Relaxed structures: Ni(001) on ZrSiO4(100) (zircon structure)

The metal film is strained to fit the substrate, and the learned potential PET-MAD placed it. DFT then relaxed the substrate's upper half and the film's two nearest planes, with the rest of the film rigid.

The substrate's slab alone (48 O, 12 Si and 12 Zr atoms), relaxed in r2SCAN+rVV10:
72
Lattice="5.9825 6.6074 0 -5.9825 6.6074 0 0 0 26.7378" pbc="T T F"
O -2.5 4.954 5.5
O 3.483 4.954 5.5
O -3.484 8.258 5.501
O 2.499 8.258 5.501
O -1.14 2.841 6.546
O 1.14 3.763 6.546
O -4.841 6.144 6.547
O 1.141 6.144 6.547
O -1.139 7.068 6.547
O 4.843 7.068 6.547
O -1.14 9.449 6.546
O 1.14 10.371 6.546
Si -3.704 4.953 6.563
Si 2.278 4.953 6.563
Si -2.278 8.258 6.563
Si 3.704 8.258 6.563
Zr 0.819 1.65 6.723
Zr -0.82 4.954 6.722
Zr 0.819 8.258 6.723
Zr -0.82 11.561 6.722
O -2.721 4.954 7.909
O 3.261 4.954 7.909
O -3.259 8.259 7.91
O 2.723 8.258 7.91
O 0.336 1.653 8.768
O -0.337 4.955 8.768
O 0.336 8.26 8.768
O -0.337 11.562 8.768
Si -0.748 1.652 9.986
O -1.819 2.87 9.986
O 1.818 3.737 9.986
Zr -2.243 4.955 9.986
Si 0.748 4.956 9.986
Zr 3.739 4.955 9.986
O -4.164 6.174 9.986
O 1.818 6.174 9.986
O -1.819 7.041 9.986
O 4.164 7.041 9.986
Zr -3.739 8.259 9.986
Si -0.748 8.259 9.986
Zr 2.243 8.259 9.986
O -1.819 9.478 9.986
O 1.818 10.345 9.986
Si 0.748 11.563 9.986
O 0.337 1.652 11.204
O -0.338 4.956 11.204
O 0.337 8.259 11.204
O -0.338 11.563 11.204
O -2.723 4.956 12.06
O 3.259 4.956 12.06
O -3.259 8.259 12.06
O 2.724 8.259 12.06
Zr 0.819 1.65 13.249
Zr -0.818 4.953 13.25
Zr 0.819 8.257 13.249
Zr -0.818 11.56 13.25
O -1.14 2.841 13.423
O 1.139 3.764 13.422
Si -3.704 4.953 13.407
Si 2.279 4.953 13.407
O -4.841 6.144 13.424
O 1.141 6.144 13.424
O -1.14 7.067 13.425
O 4.842 7.067 13.425
Si -2.278 8.258 13.406
Si 3.704 8.258 13.406
O -1.14 9.448 13.423
O 1.139 10.371 13.422
O -2.498 4.951 14.47
O 3.484 4.95 14.47
O -3.484 8.257 14.469
O 2.499 8.257 14.469

The strained film alone (52 Ni atoms), relaxed in r2SCAN+rVV10:
52
Lattice="5.9825 6.6074 0 -5.9825 6.6074 0 0 0 26.7378" pbc="T T F"
Ni -0.564 1.418 16.833
Ni 1.737 1.926 16.833
Ni -1.024 3.959 16.833
Ni 1.277 4.468 16.833
Ni 3.578 4.976 16.833
Ni -3.785 5.992 16.833
Ni -1.484 6.501 16.833
Ni 0.817 7.009 16.833
Ni 3.118 7.517 16.833
Ni -1.944 9.042 16.833
Ni 0.356 9.55 16.833
Ni 2.658 10.058 16.833
Ni -0.104 12.091 16.833
Ni -1.944 2.434 18.486
Ni 0.357 2.943 18.486
Ni 2.658 3.451 18.486
Ni -2.404 4.976 18.486
Ni -0.104 5.484 18.486
Ni 2.197 5.992 18.486
Ni 4.498 6.5 18.486
Ni -5.166 7.009 18.486
Ni -2.865 7.517 18.486
Ni -0.564 8.025 18.486
Ni 1.737 8.534 18.486
Ni -1.024 10.566 18.486
Ni 1.277 11.075 18.486
Ni -0.565 1.417 20.234
Ni 1.736 1.925 20.234
Ni -1.025 3.958 20.234
Ni 1.276 4.466 20.234
Ni 3.577 4.975 20.234
Ni -3.786 5.991 20.234
Ni -1.485 6.5 20.234
Ni 0.816 7.008 20.234
Ni 3.117 7.516 20.234
Ni -1.945 9.041 20.234
Ni 0.356 9.549 20.234
Ni 2.657 10.057 20.234
Ni -0.104 12.09 20.234
Ni -1.945 2.433 21.967
Ni 0.356 2.942 21.967
Ni 2.657 3.45 21.967
Ni -2.405 4.975 21.967
Ni -0.104 5.483 21.967
Ni 2.197 5.991 21.967
Ni 4.498 6.499 21.967
Ni -5.166 7.008 21.967
Ni -2.865 7.516 21.967
Ni -0.565 8.024 21.967
Ni 1.736 8.533 21.967
Ni -1.025 10.566 21.967
Ni 1.276 11.074 21.967
